Relaxed structures: amorphous Zr73Sr27 oxynitride with 27% N

A learned potential made each cell by melting and quenching, and DFT then relaxed it at 0 K.

A cell of the glass, with its volume free (N16O43Sr11Zr28), relaxed in r2SCAN+rVV10:
98
Lattice="11.2355 0 0 0 11.2355 0 0 0 11.2355" pbc="T T T"
O 2.899 6.529 0.173
Sr 5.286 6.81 0.297
Zr 10.039 6.737 0.466
O 3.007 9.336 0.641
N 1.747 2.477 0.712
Zr 8.74 3.573 0.699
Zr 2.274 4.545 0.842
O 8.338 7.957 0.827
O 4.285 0.73 0.88
O 5.827 9.609 0.98
O 4.296 4.242 1.14
Zr 9.653 0.111 1.627
O 9.659 5.054 1.666
N 7.032 3.525 1.838
O 0.455 11.122 1.941
N 7.512 0.112 2.035
N 9.517 2.132 1.977
O 10.941 7.57 2.096
Sr 2.119 7.704 2.216
Zr 7.397 9.127 2.286
Zr 1.865 1.235 2.474
Zr 5.171 11.146 2.517
O 6.251 7.354 2.647
O 1.888 5.245 2.666
Zr 5.038 3.584 2.848
Zr 7.661 1.905 3.141
Sr 7.896 5.605 3.155
O 9.283 9.584 3.18
Sr 11.137 3.956 3.3
O 3.234 2.806 3.458
N 3.278 11.183 3.554
N 5.599 1.619 3.68
Zr 10.411 8.001 4.034
N 6.117 9.74 3.969
O 0.852 1.796 4.161
O 5.329 5.004 4.192
O 3.574 7.955 4.163
O 10.21 5.934 4.321
Zr 5.579 7.78 4.517
N 0.842 8.998 4.455
O 7.705 3.692 4.783
O 8.251 1.028 4.909
Zr 2.645 9.679 4.907
Zr 3.763 1.472 5.028
Sr 2.877 5.228 5.004
N 7.438 6.837 5.197
Sr 10.493 11.047 5.22
Zr 6.87 10.814 5.597
O 0.674 4.253 5.816
Zr 6.499 5.215 6.025
N 2.09 0.316 6.156
O 3.071 2.991 6.228
O 4.79 6.445 6.198
O 8.504 9.89 6.156
Zr 10.446 5.608 6.338
O 5.119 0.54 6.367
Zr 1.104 2.279 6.39
Zr 8.324 2.675 6.423
N 10.113 7.678 6.361
O 10.254 1.926 6.576
O 6.104 8.93 6.58
Zr 8.046 8.005 6.843
O 3.367 9.128 6.845
N 8.952 4.545 7.265
O 7.622 1.02 7.482
N 6.26 3.546 7.481
Zr 4.691 7.878 7.783
O 6.804 6.499 7.889
Zr 2.028 10.371 7.922
O 11.211 10.252 7.967
Zr 5.683 1.443 8.09
O 0.304 6.128 8.146
Zr 10.834 8.222 8.253
O 0.896 2.112 8.509
O 3.55 6.353 8.552
Zr 4.431 4.389 8.708
O 8.882 8.429 8.71
Sr 9.738 0.81 8.806
O 1.729 8.455 8.804
Zr 7.568 4.82 9.016
N 4.245 2.425 9.224
Sr 10.877 4.108 9.319
O 5.118 8.675 9.605
O 5.953 0.243 9.695
O 2.388 4.316 9.729
Zr 1.81 6.537 9.715
N 2.657 11.191 9.658
Zr 2.381 2.054 9.951
O 8.436 2.885 9.984
N 5.818 4.823 10.032
Sr 7.542 9.644 10.261
O 8.94 5.43 10.413
O 11.135 7.788 10.351
Zr 4.271 10.302 10.767
Sr 0.847 9.916 11.045
O 9.693 10.903 10.953
Sr 5.812 2.374 11.131
O 0.515 5.427 11.132

A cell of the glass, with its volume free (N16O44Sr10Zr29), relaxed in r2SCAN+rVV10:
99
Lattice="11.1813 0 0 0 11.1813 0 0 0 11.1813" pbc="T T T"
O 10.927 0.454 0.43
Zr 5.636 7.95 0.424
O 8.968 5.142 0.493
O 3.827 6.935 0.451
Zr 3.847 10.695 0.48
Zr 2.565 5.041 0.556
Sr 10.679 7.347 0.605
N 7.741 10.78 0.754
O 8.077 2.495 0.937
Sr 5.874 4.421 1.063
Zr 1.072 1.767 1.341
Zr 9.241 0.97 1.489
O 5.101 0.953 1.706
O 2.495 0.205 1.95
O 4.851 9.431 1.952
N 10.504 2.685 2.085
Zr 8.925 4.033 2.23
O 3.884 4.75 2.33
O 1.336 8.557 2.253
O 1.454 5.556 2.41
O 6.278 6.833 2.364
Zr 6.566 10.885 2.501
Sr 3.57 7.256 2.784
O 7.002 3.594 3.103
O 11.154 0.223 3.188
N 1.843 2.385 3.2
O 9.362 8.716 3.343
N 8.398 0.639 3.417
Zr 3.773 1.414 3.359
N 9.126 5.851 3.444
Zr 1.657 10.076 3.426
Zr 7.728 7.501 3.636
Zr 2.378 4.314 3.762
Sr 0.217 7.136 3.935
O 6.684 9.383 3.861
Zr 11.143 2.267 4.132
O 5.764 0.814 4.294
O 9.299 3.22 4.37
Zr 9.743 10.36 4.442
Zr 7.468 2.156 4.547
O 4.064 3.102 4.473
Sr 5.44 5.08 4.586
O 2.914 8.649 4.557
N 3.147 0.03 4.737
Zr 4.844 9.616 4.945
O 0.568 4.027 5.003
O 0.402 9.545 5.018
Zr 9.182 5.102 5.356
N 2.686 5.687 5.35
N 5.173 7.562 5.365
O 7.902 6.978 5.624
O 7.331 4.215 5.695
O 11.004 1.092 5.832
O 10.656 6.234 6.136
O 8.928 10.149 6.215
Zr 3.23 7.487 6.351
Sr 4.616 1.833 6.467
N 7.75 1.665 6.637
O 5.959 9.719 6.611
Zr 1.809 10.864 6.593
Zr 1.19 5.147 6.716
Zr 6.457 7.629 7.033
N 3.187 9.469 7.233
Zr 7.419 10.897 7.414
Zr 9.982 1.587 7.543
N 9.599 3.599 7.547
O 5.327 3.787 7.495
Zr 7.525 3.589 7.613
O 1.624 6.947 7.58
Sr 10.249 8.178 7.591
O 0.255 10.319 7.836
N 2.739 0.997 7.861
O 4.603 6.892 7.949
O 7.182 5.922 8.043
O 1.756 3.942 8.205
O 5.752 0.547 8.329
O 7.69 8.876 8.403
Zr 4.014 10.692 8.734
Zr 5.187 5.14 8.943
O 8.644 0.256 9.008
O 0.039 1.647 9.111
O 9.82 6.515 9.376
Zr 2.776 2.644 9.505
O 7.059 3.939 9.645
Sr 2.64 7.788 9.664
Sr 10.897 4.176 9.818
Zr 0.428 10.867 9.775
Zr 8.079 6.019 10.042
O 10.296 9.277 10.232
N 3.976 4.195 10.271
Zr 8.342 9.642 10.265
N 2.291 10.269 10.293
O 4.06 1.138 10.371
N 5.025 9.455 10.352
Sr 6.51 1.538 10.479
O 6.039 6.23 10.52
O 1.23 6.076 10.744
N 1.666 3.127 11.177
O 7.865 7.87 11.156

A cell of the glass, with its volume free (N16O43Sr11Zr28), relaxed in r2SCAN+rVV10:
98
Lattice="11.3113 0 0 0 11.3113 0 0 0 11.3113" pbc="T T T"
O 9.808 6.88 0.056
Sr 4.988 9.659 0.167
Sr 3.151 3.49 0.286
O 5.661 7.357 0.683
Sr 8.59 10.94 0.841
O 3.889 1.042 0.875
Zr 7.889 7.462 0.85
O 1.244 4.723 0.972
Zr 11.14 8.495 1.111
O 10.081 1.7 1.266
Sr 7.17 4.097 1.419
Sr 2.866 6.467 1.821
O 7.277 1.569 1.911
O 4.918 3.262 2.012
O 9.198 8.702 2.012
Sr 1.234 0.802 2.066
Zr 5.334 1.218 2.322
O 7.68 6.201 2.369
O 0.387 9.93 2.421
O 5.584 10.492 2.414
O 0.589 7.329 2.711
Zr 9.193 1.835 3.071
O 2.94 10.62 3.334
O 8.584 3.675 3.41
N 4.709 5.625 3.425
O 3.24 8.004 3.604
O 2.616 2.202 3.667
O 6.978 8.574 3.673
O 8.836 11.161 3.803
O 10.995 1.97 3.873
Zr 4.082 3.754 3.909
Zr 4.926 9.196 3.932
Zr 6.428 6.512 3.972
Zr 1.504 9.139 4.03
N 2.093 4.913 4.07
Zr 9.022 9.092 4.067
O 5.07 1.695 4.281
Zr 0.315 6.086 4.351
Zr 1.109 3.096 4.906
O 9.568 7.145 4.908
Zr 3.17 0.479 4.983
O 10.901 9.462 5.036
Zr 3.403 6.437 5.245
O 4.897 10.448 5.388
Sr 6.936 0.338 5.478
Zr 8.88 4.114 5.465
N 1.355 7.295 5.523
N 5.181 7.493 5.46
N 10.903 4.467 5.558
N 7.257 5.494 5.562
O 2.243 9.96 5.717
N 1.369 1.174 5.795
O 8.626 2.153 5.822
Sr 10.419 0.34 5.939
O 4.274 4.429 5.889
O 8.257 9.275 6.107
Zr 8.305 7.281 6.593
O 3.824 0.978 6.937
Zr 0.053 8.415 6.898
N 1.752 3.616 6.953
Zr 5.838 5.369 7.013
Sr 3.885 9.508 7.491
N 9.026 4.707 7.561
O 3.811 6.234 7.597
Zr 1.761 1.615 7.689
O 6.823 0.635 7.852
Zr 11.211 4.276 7.85
O 10.815 10.142 7.944
N 9.788 7.414 8.027
O 5.753 3.577 8.107
Zr 3.14 4.324 8.211
Zr 5.068 1.54 8.331
Sr 8.262 2.47 8.329
N 6.925 6.673 8.29
N 1.597 8.399 8.261
O 11.115 2.245 8.354
O 1.896 11.206 8.785
Sr 8.536 10.002 8.896
N 1.37 5.237 9.141
N 3.289 2.459 9.214
Zr 8.798 5.921 9.229
Zr 2.496 7.067 9.443
O 4.307 8.154 9.648
Zr 0.772 9.713 9.64
O 4.68 11.305 9.603
O 9.121 0.998 10.054
N 10.092 4.196 10.075
Zr 5.592 6.65 10.102
O 4.027 5.399 10.228
Zr 2.896 0.603 10.472
Zr 10.593 2.212 10.607
O 7.409 5.782 10.84
O 10.497 9.776 10.927
Zr 0.187 5.584 10.954
N 1.243 7.536 11.032
O 7.438 9.127 10.979
O 1.217 1.758 11.066
O 2.099 10.231 11.194

A cell of the glass, with its volume free (N16O44Sr10Zr29), relaxed in r2SCAN+rVV10:
99
Lattice="11.1971 0 0 0 11.1971 0 0 0 11.1971" pbc="T T T"
O 10.945 8.822 0.002
Zr 4.725 7.229 0.066
O 6.626 8.452 0.231
Zr 3.99 1.432 0.376
N 1.2 3.17 0.365
O 2.17 0.441 0.53
Zr 2.849 4.693 0.59
Zr 7.681 2.421 0.758
O 6.706 4.239 0.875
N 1.092 5.971 0.913
Zr 11.005 4.23 1.213
Zr 5.701 9.953 1.229
Sr 7.845 6.464 1.345
Sr 9.301 10.339 1.304
O 9.455 2.879 1.485
Sr 1.719 9.367 1.518
O 3.641 3.076 1.603
N 4.286 5.917 1.557
N 4.215 8.656 1.593
O 4.652 0.446 2.096
O 0.063 0.035 2.448
O 6.941 2.07 2.578
O 9.17 8.084 2.619
Sr 1.826 1.649 2.703
O 6.874 10.151 2.899
O 0.508 3.911 3.069
Sr 5.536 4.085 3.082
Zr 4.524 7.327 3.236
O 6.492 7.298 3.396
Zr 5.835 0.824 3.793
Sr 10.948 6.597 3.795
N 1.065 8.772 3.804
O 8.767 5.203 4.037
Zr 7.993 8.651 4.104
Sr 9.572 2.923 4.19
Zr 11.173 10.451 4.239
O 9.121 10.34 4.33
N 4.364 2.127 4.535
O 4.119 5.671 4.565
Sr 2.33 4.097 4.772
O 4.015 8.445 4.822
N 1.724 0.179 5.109
O 7.451 1.474 5.194
O 5.224 10.85 5.334
O 6.374 4.445 5.473
O 9.344 7.472 5.481
O 10.294 1.021 5.612
Zr 2.109 8.864 5.562
O 0.055 4.223 5.837
Zr 3.568 0.838 5.947
Zr 8.106 5.626 5.862
O 7.403 9.505 6.041
Zr 8.541 0.009 6.278
N 1.31 7.117 6.348
Zr 4.881 5.655 6.462
O 6.516 6.955 6.463
Zr 5.319 9.142 6.527
O 0.155 9.606 6.49
Zr 6.732 2.703 6.701
Zr 0.618 0.614 6.921
O 8.445 3.823 6.927
O 3.333 10.048 6.896
N 2.158 2.167 7.097
Zr 10.631 7.584 7.15
N 2.976 4.784 7.315
O 4.117 7.384 7.371
Zr 0.886 3.892 7.513
O 4.966 1.589 7.586
O 9.035 6.166 7.742
N 7.603 1.148 7.846
O 5.615 4.152 7.959
O 9.905 11.179 7.976
Zr 2.326 6.642 8.125
Zr 3.756 3.076 8.382
N 5.736 9.789 8.401
O 9.588 8.569 8.653
N 10.794 2.748 8.808
N 0.421 5.643 8.757
Sr 7.352 7.911 8.831
O 1.256 11.132 8.818
O 1.011 8.283 8.891
Zr 9.521 4.573 8.955
Zr 6.127 0.416 9.188
Sr 3.247 9.761 9.237
Zr 9.06 1.436 9.301
Zr 10.918 9.855 9.363
O 2.951 1.853 9.762
N 8.098 3.395 9.86
Zr 6.162 4.277 10.091
O 3.897 4.472 10.085
O 3.088 7.317 10.122
O 6.24 6.245 10.158
Zr 0.992 1.566 10.324
O 5.48 2.278 10.36
O 10.518 0.365 10.579
Zr 0.193 6.869 10.555
N 7.72 0.608 10.755
O 4.827 10.9 10.765
O 9.765 5.616 10.896

A cell of the glass, with its volume free (N16O43Sr11Zr28), relaxed in r2SCAN+rVV10:
98
Lattice="11.3105 0 0 0 11.3105 0 0 0 11.3105" pbc="T T T"
O 1.082 7.871 0.074
Zr 6.662 2.315 0.228
O 5.13 0.919 0.346
N 8.64 3.12 0.39
O 7.237 9.013 0.519
O 1.726 10.574 0.616
O 2.696 3.879 0.707
Zr 4.631 4.673 0.845
Zr 11.1 11.303 0.805
O 6.4 6.02 1.049
Zr 2.769 7.057 0.971
O 3.774 8.796 1.054
O 0.207 2.03 1.293
O 10.397 9.357 1.281
Zr 10.799 7.177 1.384
N 10.507 5.006 1.458
Zr 7.973 10.683 1.612
Zr 0.949 3.973 1.724
N 5.543 3.266 1.941
N 7.386 1.294 2.229
Zr 9.3 2.23 2.221
O 1.353 6.279 2.234
O 4.056 6.108 2.284
Zr 2.906 10.199 2.287
O 3.067 0.878 2.454
Zr 5.08 1.326 2.508
N 9.922 0.287 2.552
O 5.719 10.562 2.631
Sr 5.664 8.102 2.879
Sr 7.254 4.847 3.036
O 10.189 7.607 3.293
O 1.117 10.101 3.258
Zr 10.353 9.772 3.381
O 8.225 9.827 3.544
O 1.244 3.833 3.661
O 3.311 8.876 3.823
O 9.143 3.382 3.941
Sr 3.062 5.381 4.369
Sr 1.758 1.581 4.537
Sr 10.896 5.507 4.478
O 6.993 6.75 4.499
Zr 6.774 11.15 4.544
N 5.118 1.141 4.585
O 5.454 4.577 4.836
Zr 1.687 9.078 5.072
O 10.913 9.461 5.31
O 10.815 1.371 5.449
Sr 8.724 8.229 5.428
Zr 5.702 2.73 5.69
O 3.387 3.141 5.737
O 6.522 9.579 5.655
O 1.578 7.174 5.818
N 7.531 1.319 5.914
Zr 9.335 2.513 5.865
O 1.987 10.659 6.141
Zr 6.185 5.969 6.191
O 10.383 4.124 6.628
O 10.3 6.769 6.588
N 7.49 4.276 6.8
O 4.972 7.569 6.893
O 7.676 7.091 7.244
Sr 11.011 11.002 7.283
Sr 3.636 0.307 7.503
O 5.216 2.329 7.617
Zr 3.302 3.667 7.615
O 1.724 4.982 7.641
Zr 8.992 5.545 7.661
Zr 0.707 6.91 7.723
Zr 6.432 8.907 7.663
Zr 7.231 0.561 7.911
O 8.354 10.128 7.901
O 9.948 1.897 8.041
N 4.892 5.073 7.958
Zr 0.273 3.462 8.29
N 5.717 10.68 8.297
N 1.994 2.331 8.447
O 0.081 8.72 8.526
Zr 6.517 3.875 8.729
Zr 4.268 6.857 8.81
O 2.425 7.764 8.76
O 10.76 5.535 8.94
N 7.382 1.981 9.452
N 7.943 5.217 9.531
N 5.927 7.875 9.477
O 2.986 10.597 9.553
Sr 9.424 9.287 9.997
Zr 1.506 9.403 9.953
O 0.034 10.943 9.999
Zr 9.36 1.839 10.095
O 10.934 3.278 10.18
O 5.472 3.721 10.536
Sr 5.165 10.023 10.68
Zr 9.661 4.912 10.837
O 3.734 6.186 10.762
Sr 2.653 1.517 10.905
Zr 7.248 7.039 10.929
N 9.308 6.991 11.234
N 9.035 0.218 11.28

A cell of the glass, with its volume free (N16O44Sr10Zr29), relaxed in r2SCAN+rVV10:
99
Lattice="11.354 0 0 0 11.354 0 0 0 11.354" pbc="T T T"
O 4.124 0.897 0.157
O 2.236 2.612 0.154
O 8.771 6.802 0.21
Zr 9.741 4.973 0.393
O 2.504 6.183 0.432
N 9.964 9.56 0.43
O 0.206 7.651 0.483
Zr 3.602 7.852 0.622
N 0.784 0.444 0.741
O 0.357 4.755 0.738
Zr 5.476 11.053 0.983
O 5.315 6.808 1.119
Zr 0.686 9.76 1.152
O 7.308 0.249 1.3
N 5.17 3.555 1.339
N 8.55 3.739 1.508
Zr 2.575 1.121 1.715
Sr 9.757 1.361 1.785
Zr 9.424 8.016 1.818
O 4.898 9.197 1.821
Zr 1.024 6.483 1.973
O 10.334 6.233 2.442
N 2.355 8.136 2.379
Zr 7.047 3.155 2.721
N 4.446 0.312 2.826
Zr 3.961 4.143 2.848
O 10.879 9.096 2.907
Zr 5.893 7.51 2.954
O 1.799 10.684 2.993
N 7.823 8.045 3.052
N 2.715 2.486 3.225
O 2.209 5.293 3.176
Zr 3.664 9.819 3.413
O 7.937 1.603 3.482
Sr 7.33 10.588 3.765
N 4.796 5.93 3.966
O 5.146 3.193 4.279
O 7.527 4.348 4.327
Sr 0.801 3.689 4.359
O 5.376 8.919 4.38
Zr 0.831 9.063 4.429
Zr 3.995 1.466 4.65
O 10.94 1.642 4.649
Sr 9.128 6.255 4.682
Zr 2.821 6.539 4.81
N 0.662 7.099 4.906
O 2.795 8.634 4.991
O 3.93 10.84 5.386
Sr 8.833 2.49 5.539
Zr 5.928 5.06 5.497
O 0.146 10.247 5.901
O 8.258 11.135 5.895
O 2.114 5.097 5.985
N 2.306 1.572 6.061
O 7.139 6.399 6.078
O 10.64 4.64 6.17
Zr 0.349 0.878 6.272
Zr 4.441 9.004 6.374
N 5.327 1.279 6.636
O 4.153 6.967 6.581
Zr 0.322 6.205 6.794
O 9.99 7.241 6.925
Sr 9.618 9.483 7.228
Zr 6.806 11.344 7.194
O 4.881 4.42 7.266
O 10.306 1.765 7.477
O 7.715 3.591 7.475
Zr 3.346 0.468 7.552
N 6.087 9.433 7.579
Sr 2.363 3.469 7.7
N 3.1 9.78 7.786
Zr 5.908 2.772 8.104
Sr 8.382 5.866 8.145
Zr 4.12 6.102 8.507
N 1.922 6.613 8.543
O 1.477 0.811 8.596
N 7.494 1.153 8.718
O 4.003 1.967 8.889
Zr 9.05 2.512 8.907
O 0.061 9.06 9.007
O 6.131 6.446 9.121
Zr 2.086 8.691 9.125
Zr 6.263 8.495 9.347
O 8.371 8.597 9.307
O 0.699 3.544 9.461
O 3.398 4.611 9.742
O 10.785 6.114 9.798
O 4.098 7.834 9.795
O 5.977 3.354 9.996
O 8.867 4.225 10.016
Zr 0.765 1.618 10.31
Zr 1.314 5.295 10.254
Zr 10.191 8.048 10.253
O 10.047 1.555 10.464
Sr 8.339 10.952 10.586
O 6.064 9.89 10.74
Zr 4.209 2.885 10.866
O 2.287 9.318 11.118
Sr 6.65 5.202 11.274
